Relaxed surfaces of Ba2Ag2Sn (C2/c)

Miller indices refer to the conventional cell with roughly a = 11.1 Å, b = 6.4 Å, c = 9.3 Å, beta = 104.8°. A slab's termination, or an adsorbate's site, needn't be the most stable one. Unless it was free, the lattice is the bulk crystal's, which may come from another functional.

A (31-1) slab with CO2H added as an adsorbate (12 Ag, 12 Ba, 1 C, 1 H, 2 O and 6 Sn atoms), relaxed in RPBE with the first 15 atoms held:
34
Lattice="10.1791 0 0 -4.8675 10.1402 0 0 0 25.1474" pbc="T T F"
Ag 4.96 0.108 6.817
Ba 4.448 3.582 7.541
Ag 6.742 6.137 7.577
Ba 8.24 0.875 7.787
Ba 0.626 6.776 7.821
Sn 4.201 7.339 8.015
Ag -1.591 4.227 8.408
Sn 1.036 3.016 8.5
Ba -2.942 9.505 8.556
Ag 5.312 0.153 9.693
Ag 2.814 5.216 9.889
Ag -0.303 1.293 10.668
Ba 6.23 5.887 10.921
Sn 6.942 2.201 11.142
Ba 2.982 8.473 11.203
Ba 3.069 2.015 11.481
Sn -0.917 8.322 11.528
Ba -0.166 4.631 11.713
Ag -3.788 9.184 12.027
Ag 3.211 5.322 12.84
Ag 5.586 0.199 12.95
Ba 9.016 1.031 14.042
Ag -2.584 6.29 14.113
Sn 4.971 7.497 14.117
Sn 1.836 3.233 14.6
Ba 5.418 3.802 14.901
Ag -0.749 4.375 14.983
Ba -2.119 9.539 15.141
Ba 1.487 6.999 15.409
Ag 6.08 0.495 15.757
C -0.452 8.158 17.156
O 0.362 7.482 17.814
O -1.498 8.754 17.881
H -1.4 8.525 18.835

A (31-1) slab with CO2H added as an adsorbate (12 Ag, 12 Ba, 1 C, 1 H, 2 O and 6 Sn atoms), relaxed in RPBE with the first 15 atoms held:
34
Lattice="10.1791 0 0 -4.8675 10.1402 0 0 0 25.1474" pbc="T T F"
Ag 4.96 0.108 6.817
Ba 4.448 3.582 7.541
Ag 6.742 6.137 7.577
Ba 8.24 0.875 7.787
Ba 0.626 6.776 7.821
Sn 4.201 7.339 8.015
Ag -1.591 4.227 8.408
Sn 1.036 3.016 8.5
Ba -2.942 9.505 8.556
Ag 5.312 0.153 9.693
Ag 2.814 5.216 9.889
Ag -0.303 1.293 10.668
Ba 6.23 5.887 10.921
Sn 6.942 2.201 11.142
Ba 2.982 8.473 11.203
Ba 3.077 2.029 11.544
Sn -0.923 8.317 11.611
Ba -0.175 4.633 11.677
Ag -3.763 9.185 12.094
Ag 3.187 5.355 12.826
Ag 5.584 0.199 12.984
Ag -2.531 6.539 13.94
Ba 8.982 1.114 14.037
Sn 4.932 7.589 14.142
Sn 1.778 3.355 14.633
Ag -0.851 4.496 14.931
Ba 5.394 4.063 15.031
Ba 1.369 7.13 15.217
Ba -2.207 9.72 15.396
Ag 6.061 0.736 15.754
O -0.353 7.987 16.972
C -1.066 8.293 17.999
O -2.056 9.07 17.977
H -0.775 7.83 18.969

A (31-1) slab (12 Ag, 12 Ba and 6 Sn atoms), relaxed in RPBE with the first 15 atoms held:
30
Lattice="10.1791 0 0 -4.8675 10.1402 0 0 0 25.1474" pbc="T T F"
Ag 4.96 0.108 6.817
Ba 4.448 3.582 7.541
Ag 6.742 6.137 7.577
Ba 8.24 0.875 7.787
Ba 0.626 6.776 7.821
Sn 4.201 7.339 8.015
Ag -1.591 4.227 8.408
Sn 1.036 3.016 8.5
Ba -2.942 9.505 8.556
Ag 5.312 0.153 9.693
Ag 2.814 5.216 9.889
Ag -0.303 1.293 10.668
Ba 6.23 5.887 10.921
Sn 6.942 2.201 11.142
Ba 2.982 8.473 11.203
Ba 3.054 2.016 11.446
Sn -0.901 8.289 11.506
Ba -0.186 4.601 11.733
Ag -3.84 9.198 11.973
Ag 3.223 5.273 12.758
Ag 5.593 0.19 12.953
Ba 8.984 0.979 14.093
Sn 5.003 7.47 14.147
Ag -2.563 6.243 14.272
Sn 1.84 3.141 14.645
Ba 5.413 3.694 14.813
Ba -2.202 9.601 14.855
Ag -0.701 4.341 15.071
Ba 1.608 6.889 15.137
Ag 5.948 0.224 15.827
